Relaxed surfaces of CoNi2Ga4 (I4/mmm)

Miller indices refer to the conventional cell with roughly a = 5.7 Å, c = 5.7 Å. A slab's termination, or an adsorbate's site, needn't be the most stable one. Unless it was free, the lattice is the bulk crystal's, which may come from another functional.

A (110) slab with H added as an adsorbate (Co9Ga36HNi18, net moment 7.7 μB), relaxed in r2SCAN with the first 33 atoms held:
64
Lattice="-6.3818 4.716 0 -2.0367 -9.4321 0 0 0 23.9391" pbc="T T F"
Ga -4.436 -6.003 5.638
Ga -7.467 -3.429 5.638
Ga -2.534 -3.429 5.638
Ga -5.885 -1.287 5.638
Ga -0.951 -1.287 5.638
Ga -3.982 1.287 5.638
Ni -2.006 -5.809 5.826
Ni -4.965 -3.623 5.826
Ni -3.454 -1.093 5.826
Ni -6.413 1.093 5.826
Ni -1.479 1.093 5.826
Ni -4.902 3.623 5.826
Ga -2.761 -7.074 7.71
Ga -5.952 -4.716 7.71
Ga -1.018 -4.716 7.71
Ga -4.209 -2.358 7.71
Ga -2.467 0 7.71
Ga -5.658 2.358 7.71
Co -3.485 -4.716 7.868
Co -4.933 0 7.868
Co 0 0 7.868
Ga -4.356 -5.895 9.728
Ni -1.89 -5.895 9.728
Ga -7.547 -3.537 9.728
Ni -5.081 -3.537 9.728
Ga -2.614 -3.537 9.728
Ga -5.805 -1.179 9.728
Ni -3.338 -1.179 9.728
Ga -0.871 -1.179 9.728
Ni -6.529 1.179 9.728
Ga -4.062 1.179 9.728
Ni -1.595 1.179 9.728
Ni -4.786 3.537 9.728
Ga -2.76 -7.078 11.696
Ga -5.955 -4.716 11.694
Ga -1.03 -4.718 11.709
Co -6.673 -2.354 11.685
Ga -4.207 -2.364 11.712
Co -1.74 -2.355 11.704
Ga -2.462 -0.002 11.715
Ga -5.66 2.368 11.721
Co -3.197 2.351 11.699
Ni -3.619 -8.249 13.667
Ni -6.805 -5.87 13.68
Ga -4.358 -5.905 13.663
Ni -1.9 -5.902 13.667
Ni -5.091 -3.551 13.66
Ga -7.535 -3.513 13.67
Ga -2.587 -3.494 13.746
Ga -5.833 -1.218 13.735
Ni -3.352 -1.174 13.665
Ni -6.529 1.157 13.656
Ga -4.039 1.213 13.741
Ga -0.892 -1.214 13.756
Co -3.514 -4.736 15.513
Co -8.376 -4.631 15.543
Co -4.94 -0.008 15.555
Ga -2.841 -7.06 15.816
Ga -5.927 -4.758 15.815
Ga -1.055 -4.718 15.816
Ga -4.204 -2.385 15.814
Ga -2.447 -0.017 15.812
Ga -5.69 2.359 15.784
H -7.465 -3.921 16.605

A (110) slab with H added as an adsorbate (Co9Ga36HNi18, net moment 7.1 μB), relaxed in r2SCAN with the first 33 atoms held:
64
Lattice="-6.3818 4.716 0 -2.0367 -9.4321 0 0 0 23.9391" pbc="T T F"
Ga -4.436 -6.003 5.638
Ga -7.467 -3.429 5.638
Ga -2.534 -3.429 5.638
Ga -5.885 -1.287 5.638
Ga -0.951 -1.287 5.638
Ga -3.982 1.287 5.638
Ni -2.006 -5.809 5.826
Ni -4.965 -3.623 5.826
Ni -3.454 -1.093 5.826
Ni -6.413 1.093 5.826
Ni -1.479 1.093 5.826
Ni -4.902 3.623 5.826
Ga -2.761 -7.074 7.71
Ga -5.952 -4.716 7.71
Ga -1.018 -4.716 7.71
Ga -4.209 -2.358 7.71
Ga -2.467 0 7.71
Ga -5.658 2.358 7.71
Co -3.485 -4.716 7.868
Co -4.933 0 7.868
Co 0 0 7.868
Ga -4.356 -5.895 9.728
Ni -1.89 -5.895 9.728
Ga -7.547 -3.537 9.728
Ni -5.081 -3.537 9.728
Ga -2.614 -3.537 9.728
Ga -5.805 -1.179 9.728
Ni -3.338 -1.179 9.728
Ga -0.871 -1.179 9.728
Ni -6.529 1.179 9.728
Ga -4.062 1.179 9.728
Ni -1.595 1.179 9.728
Ni -4.786 3.537 9.728
Ga -2.759 -7.084 11.708
Ga -5.963 -4.717 11.707
Ga -1.02 -4.716 11.696
Co -6.677 -2.358 11.7
Ga -4.21 -2.357 11.696
Co -1.742 -2.357 11.7
Ga -2.456 0.001 11.708
Ga -5.66 2.369 11.707
Co -3.191 2.358 11.713
Ni -1.889 -5.876 13.644
Ni -5.064 -3.529 13.641
Ni -3.356 -1.185 13.644
Ni -6.532 1.161 13.641
Ga -4.373 -5.919 13.717
Ga -7.521 -3.502 13.73
Ga -2.585 -3.496 13.745
Ga -5.835 -1.218 13.745
Ga -0.897 -1.214 13.73
Ga -4.044 1.202 13.717
Ni -1.585 1.171 13.674
Ni -4.794 3.543 13.675
Co -3.493 -4.723 15.526
Co -4.929 0.01 15.526
Co -0.002 0.002 15.56
Ga -2.74 -7.062 15.791
Ga -5.95 -4.689 15.787
Ga -1.02 -4.714 15.833
Ga -4.211 -2.356 15.833
Ga -2.472 -0.023 15.791
Ga -5.683 2.348 15.787
H -6.338 4.684 17.042

A (110) slab with H added as an adsorbate (Co9Ga36HNi18, net moment 8.2 μB), relaxed in r2SCAN with the first 30 atoms held:
64
Lattice="-6.3818 4.716 0 -2.0367 -9.4321 0 0 0 23.9391" pbc="T T F"
Ga -2.761 -7.074 5.614
Ga -5.952 -4.716 5.614
Ga -1.018 -4.716 5.614
Ga -4.209 -2.358 5.614
Ga -2.467 0 5.614
Ga -5.658 2.358 5.614
Co -3.485 -4.716 5.905
Co -4.933 0 5.905
Co 0 0 5.905
Ga -4.38 -5.928 7.703
Ga -7.523 -3.505 7.703
Ga -2.59 -3.505 7.703
Ga -5.829 -1.212 7.703
Ga -0.895 -1.212 7.703
Ga -4.038 1.212 7.703
Ni -1.896 -5.89 7.778
Ni -5.074 -3.542 7.778
Ni -3.344 -1.174 7.778
Ni -6.522 1.174 7.778
Ni -1.589 1.174 7.778
Ni -4.793 3.542 7.778
Ga -2.761 -7.074 9.728
Ga -5.952 -4.716 9.728
Ga -1.018 -4.716 9.728
Co -6.676 -2.358 9.728
Ga -4.209 -2.358 9.728
Co -1.743 -2.358 9.728
Ga -2.467 0 9.728
Ga -5.658 2.358 9.728
Co -3.191 2.358 9.728
Ni -3.626 -8.247 11.717
Ga -4.368 -5.913 11.712
Ni -1.899 -5.905 11.706
Ga -7.534 -3.524 11.709
Ni -5.078 -3.549 11.71
Ga -2.603 -3.526 11.694
Ga -5.815 -1.19 11.694
Ni -3.341 -1.167 11.71
Ga -0.884 -1.192 11.709
Ni -6.519 1.189 11.706
Ga -4.051 1.197 11.712
Ni -4.792 3.531 11.717
Co -3.476 -4.711 13.573
Co -4.943 -0.005 13.573
Co 0 0 13.566
Ga -5.955 -4.749 13.718
Ga -1.018 -4.716 13.679
Ga -4.209 -2.358 13.698
Ga -2.464 0.033 13.718
Ga -2.732 -7.059 13.757
Ga -5.687 2.343 13.757
Ni -3.517 -8.329 15.619
Ni -4.999 -3.653 15.589
Ni -3.42 -1.063 15.589
Ni -4.902 3.613 15.619
Ni -1.954 -5.69 15.66
Ga -2.596 -3.361 15.721
Ga -5.823 -1.355 15.721
Ni -6.464 0.974 15.66
Ga -4.418 -6.005 15.82
Ga -7.48 -3.436 15.785
Ga -0.938 -1.28 15.785
Ga -4.001 1.289 15.82
H -1.018 -4.716 16.654

A (110) slab with S added as an adsorbate (Co9Ga36Ni18S, net moment 6.7 μB), relaxed in r2SCAN with the first 33 atoms held:
64
Lattice="-6.3818 4.716 0 -2.0367 -9.4321 0 0 0 23.9391" pbc="T T F"
Ga -4.436 -6.003 5.638
Ga -7.467 -3.429 5.638
Ga -2.534 -3.429 5.638
Ga -5.885 -1.287 5.638
Ga -0.951 -1.287 5.638
Ga -3.982 1.287 5.638
Ni -2.006 -5.809 5.826
Ni -4.965 -3.623 5.826
Ni -3.454 -1.093 5.826
Ni -6.413 1.093 5.826
Ni -1.479 1.093 5.826
Ni -4.902 3.623 5.826
Ga -2.761 -7.074 7.71
Ga -5.952 -4.716 7.71
Ga -1.018 -4.716 7.71
Ga -4.209 -2.358 7.71
Ga -2.467 0 7.71
Ga -5.658 2.358 7.71
Co -3.485 -4.716 7.868
Co -4.933 0 7.868
Co 0 0 7.868
Ga -4.356 -5.895 9.728
Ni -1.89 -5.895 9.728
Ga -7.547 -3.537 9.728
Ni -5.081 -3.537 9.728
Ga -2.614 -3.537 9.728
Ga -5.805 -1.179 9.728
Ni -3.338 -1.179 9.728
Ga -0.871 -1.179 9.728
Ni -6.529 1.179 9.728
Ga -4.062 1.179 9.728
Ni -1.595 1.179 9.728
Ni -4.786 3.537 9.728
Ga -2.75 -7.084 11.7
Ga -5.984 -4.723 11.721
Co -6.679 -2.361 11.688
Ga -4.215 -2.388 11.72
Co -1.74 -2.354 11.688
Ga -7.373 0.014 11.72
Ga -2.454 -0.007 11.7
Ga -5.66 2.391 11.721
Co -3.187 2.355 11.685
Ga -4.361 -5.904 13.648
Ga -4.055 1.186 13.648
Ni -1.602 1.184 13.649
Ni -1.89 -5.884 13.666
Ni -5.122 -3.566 13.708
Ga -7.543 -3.511 13.733
Ga -2.595 -3.498 13.678
Ga -5.837 -1.209 13.678
Ni -3.348 -1.182 13.666
Ga -0.895 -1.191 13.733
Ni -6.513 1.227 13.708
Ni -4.789 3.539 13.78
Co -3.427 -4.695 15.47
Co -4.936 -0.061 15.47
Co -0.208 0.153 15.545
Ga -2.885 -6.995 15.819
Ga -5.742 -4.843 15.843
Ga -4.188 -2.363 15.826
Ga -7.389 -0.019 15.826
Ga -2.579 0.095 15.819
Ga -5.475 2.195 15.843
S -5.46 4.035 17.255
